Relaxed surfaces of Co8Ni3 (C2/m)

Miller indices refer to the conventional cell with roughly a = 7.8 Å, b = 3.5 Å, c = 9.0 Å, beta = 105.5°. A slab's termination, or an adsorbate's site, needn't be the most stable one. Unless it was free, the lattice is the bulk crystal's, which may come from another functional.

A (31-2) slab (48 Co and 18 Ni atoms, net moment 101.2 μB), relaxed in r2SCAN:
66
Lattice="6.5676 0 0 0.5771 8.8464 0 0 0 24.1333" pbc="T T F"
Ni 3.796 3.22 7.017
Ni 3.344 5.607 7.019
Ni 0.585 8.833 7.02
Co 4.246 0.808 7.092
Co 1.9 1.608 7.07
Co 6.135 2.399 7.097
Co 1.467 4.014 7.071
Co 5.668 4.825 7.066
Co 1.019 6.433 7.073
Co 5.245 7.232 7.069
Co 2.913 8.036 7.087
Co 1.392 0.287 9.005
Co 5.63 1.073 9.033
Co 3.278 1.893 9.013
Co 5.178 3.5 9.008
Co 2.846 4.291 9.001
Ni 0.503 5.097 9.04
Co 4.739 5.911 8.999
Co 2.402 6.706 9.017
Co 6.633 7.516 8.998
Ni 0.946 2.704 9.053
Ni 4.297 8.324 9.061
Ni 4.652 2.188 11.048
Ni 4.209 4.582 11.045
Co 6.099 6.208 11.048
Ni 1.438 7.809 11.044
Co 2.758 0.577 11.067
Co 0.419 1.378 11.082
Co 2.313 2.991 11.068
Co 6.551 3.789 11.073
Co 1.874 5.394 11.068
Co 3.768 7.003 11.077
Co 5.667 8.617 11.086
Co 0.925 6.476 13.047
Co 6.484 0.039 13.085
Co 4.142 0.853 13.066
Ni 1.807 1.665 13.088
Co 6.033 2.458 13.061
Co 3.703 3.256 13.065
Ni 1.364 4.059 13.085
Co 5.596 4.869 13.051
Co 3.258 5.67 13.067
Ni 5.155 7.284 13.089
Co 2.825 8.09 13.056
Co 1.276 0.336 15.134
Ni 5.512 1.15 15.094
Co 3.17 1.956 15.132
Co 0.838 2.747 15.125
Ni 5.07 3.543 15.08
Co 2.738 4.354 15.12
Co 0.386 5.173 15.1
Co 4.624 5.96 15.128
Ni 2.296 6.769 15.072
Co 6.527 7.577 15.135
Co 4.191 8.387 15.117
Co 6.449 3.848 17.037
Co 1.77 5.439 17.041
Co 3.68 7.057 17.047
Ni 2.672 0.64 17.114
Co 0.348 1.422 17.067
Co 4.549 2.233 17.062
Ni 2.22 3.027 17.116
Co 4.115 4.639 17.064
Ni 6.007 6.261 17.113
Co 1.348 7.861 17.064
Co 5.574 8.66 17.06

A (113) slab (48 Co and 18 Ni atoms, net moment 101.2 μB), relaxed in r2SCAN:
66
Lattice="4.2605 0 0 2.081 13.6752 0 0 0 24.1094" pbc="T T F"
Ni 1.333 5.023 7.022
Ni 5.577 9.995 7.015
Ni 1.351 0.027 7.052
Co 3.461 1.293 7.069
Co 1.329 2.537 7.068
Co 3.465 3.78 7.09
Co 3.454 6.268 7.087
Co 1.316 7.509 7.069
Co 3.445 8.751 7.086
Co 3.441 11.227 7.077
Co 5.567 12.478 7.063
Co 4.149 0.062 8.998
Co 2.018 1.303 9.003
Co 2.01 3.783 8.998
Co 4.141 5.033 9.014
Co 1.999 6.274 9.005
Co 1.992 8.754 9.001
Co 4.128 10.005 9.014
Co 1.985 11.246 8.994
Ni 4.104 12.497 9.032
Ni 4.142 2.547 9.057
Ni 4.126 7.52 9.057
Ni 0.555 1.324 11.036
Ni 2.675 5.046 11.046
Ni 2.653 10.029 11.037
Co 2.64 12.516 11.044
Co 2.691 0.088 11.061
Co 2.673 2.569 11.057
Co 4.808 3.811 11.066
Co 4.792 6.296 11.071
Co 2.651 7.538 11.052
Co 4.783 8.788 11.072
Co 4.775 11.28 11.06
Co 1.246 0.096 13.037
Co 1.237 2.588 13.039
Co 1.22 5.074 13.044
Co 3.337 8.796 13.048
Co 3.334 11.28 13.049
Co 3.377 1.346 13.057
Ni 3.353 3.838 13.063
Co 3.355 6.315 13.052
Ni 1.213 7.56 13.073
Co 5.469 10.044 13.065
Ni 5.456 12.53 13.072
Co 4.036 0.13 15.108
Ni 1.903 1.364 15.052
Co 4.029 2.61 15.105
Co 1.887 3.851 15.096
Co 4.018 5.101 15.112
Ni 1.886 6.337 15.053
Co 4.01 7.582 15.106
Co 1.879 8.822 15.111
Ni 4.006 10.063 15.077
Co 1.863 11.313 15.116
Co 3.982 12.555 15.095
Co 2.583 0.134 17.023
Co 0.452 1.375 17.041
Co 2.574 2.616 17.022
Co 2.563 5.104 17.019
Co 4.7 6.348 17.041
Co 2.568 7.591 17.04
Co 2.542 10.081 17.046
Co 4.668 11.332 17.032
Ni 4.695 3.861 17.088
Ni 4.677 8.857 17.058
Ni 2.532 12.565 17.094

A (112) slab (40 Co and 15 Ni atoms, net moment 84.9 μB), relaxed in r2SCAN with the first 19 atoms held:
55
Lattice="4.2605 0 0 -0.7135 11.3488 0 0 0 25.9343" pbc="T T F"
Co 2.021 0.21 10.984
Ni 4.144 1.427 11.209
Co 2.006 2.653 11.425
Co -0.135 3.878 11.641
Co 1.998 5.102 11.865
Ni -0.137 6.327 12.084
Co 1.988 7.553 12.303
Co -0.14 8.777 12.528
Co 1.98 10.001 12.744
Ni -0.158 11.227 12.96
Co 2.678 1.096 13.184
Co 0.555 2.319 13.412
Ni 2.678 3.537 13.636
Co 0.54 4.762 13.853
Co 2.66 5.987 14.069
Co 0.532 7.211 14.293
Ni 2.657 8.436 14.512
Co 0.522 9.662 14.731
Co 2.655 10.886 14.955
Co 0.684 1.008 7.158
Ni 2.818 2.161 7.273
Co 0.666 3.377 7.539
Co 2.787 4.575 7.721
Co 0.648 5.798 7.955
Ni 2.78 7.02 8.106
Co 0.641 8.222 8.387
Co 2.77 9.455 8.576
Ni 0.62 10.646 8.756
Co 3.431 0.517 8.93
Co 1.336 1.777 9.216
Co 3.451 3.013 9.436
Ni 1.331 4.232 9.678
Co 3.458 5.449 9.847
Co 1.333 6.681 10.076
Co 3.451 7.904 10.283
Ni 1.31 9.123 10.535
Co 3.431 10.339 10.73
Co 1.23 0.758 15.197
Ni 3.346 1.987 15.375
Co 1.208 3.185 15.653
Co 3.334 4.411 15.865
Ni 1.199 5.63 16.063
Co 3.314 6.852 16.3
Co 1.184 8.08 16.504
Co 3.319 9.321 16.712
Ni 1.234 10.564 16.996
Co 4.058 0.45 17.147
Co 1.901 1.641 17.357
Co 4.031 2.866 17.555
Ni 1.877 4.095 17.8
Co -0.263 5.301 17.998
Co 1.867 6.511 18.203
Ni -0.272 7.718 18.465
Co 1.841 8.91 18.604
Co -0.303 10.112 18.766

A (401) slab (48 Co and 18 Ni atoms, net moment 104.6 μB), relaxed in r2SCAN:
66
Lattice="3.5343 0 0 1.7671 19.2406 0 0 0 22.6647" pbc="T T F"
Ni 1.767 1.692 7.038
Co 3.534 3.438 7.007
Co 1.767 5.212 7.033
Co 3.534 6.967 7.036
Co 1.767 8.732 7.032
Co 3.534 10.498 7.037
Co 1.767 12.282 7.023
Co 1.767 15.71 7.034
Co 1.767 19.187 7.017
Ni 3.534 13.999 7.06
Ni 3.534 17.448 7.062
Co 3.534 1.71 8.704
Ni 1.767 3.456 8.698
Co 3.534 5.207 8.711
Ni 1.767 6.969 8.699
Co 3.534 8.722 8.715
Ni 1.767 10.481 8.698
Co 3.534 12.236 8.728
Co 1.767 13.969 8.745
Co 1.767 17.464 8.741
Co 3.534 19.212 8.72
Co 3.534 15.718 8.751
Co 1.767 1.719 10.476
Co 3.534 3.45 10.459
Co 1.767 5.209 10.457
Co 3.534 6.968 10.461
Co 1.767 8.732 10.461
Co 3.534 10.462 10.465
Ni 1.767 12.203 10.463
Co 3.534 13.958 10.508
Ni 1.767 15.716 10.483
Co 3.534 17.468 10.492
Ni 1.767 19.222 10.468
Ni 3.534 1.703 12.197
Co 1.767 3.457 12.172
Ni 3.534 5.21 12.181
Co 1.767 6.968 12.157
Ni 3.534 8.722 12.202
Co 1.767 10.463 12.2
Co 3.534 12.193 12.203
Co 1.767 13.957 12.204
Co 3.534 15.716 12.208
Co 1.767 17.475 12.205
Co 3.534 19.206 12.189
Co 1.767 1.713 13.945
Co 3.534 3.461 13.924
Co 1.767 5.207 13.914
Co 3.534 6.956 13.92
Co 1.767 8.689 13.937
Co 1.767 12.203 13.95
Ni 3.534 10.444 13.967
Ni 3.534 13.956 13.965
Co 1.767 15.718 13.954
Ni 3.534 17.469 13.967
Co 1.767 19.216 13.961
Co 3.534 1.738 15.648
Ni 1.767 3.477 15.603
Co 3.534 5.215 15.63
Ni 1.767 6.926 15.604
Co 3.534 8.643 15.641
Co 1.767 10.427 15.628
Co 3.534 12.193 15.632
Co 1.767 13.958 15.628
Co 3.534 15.713 15.632
Ni 3.534 19.233 15.627
Co 1.767 17.487 15.658
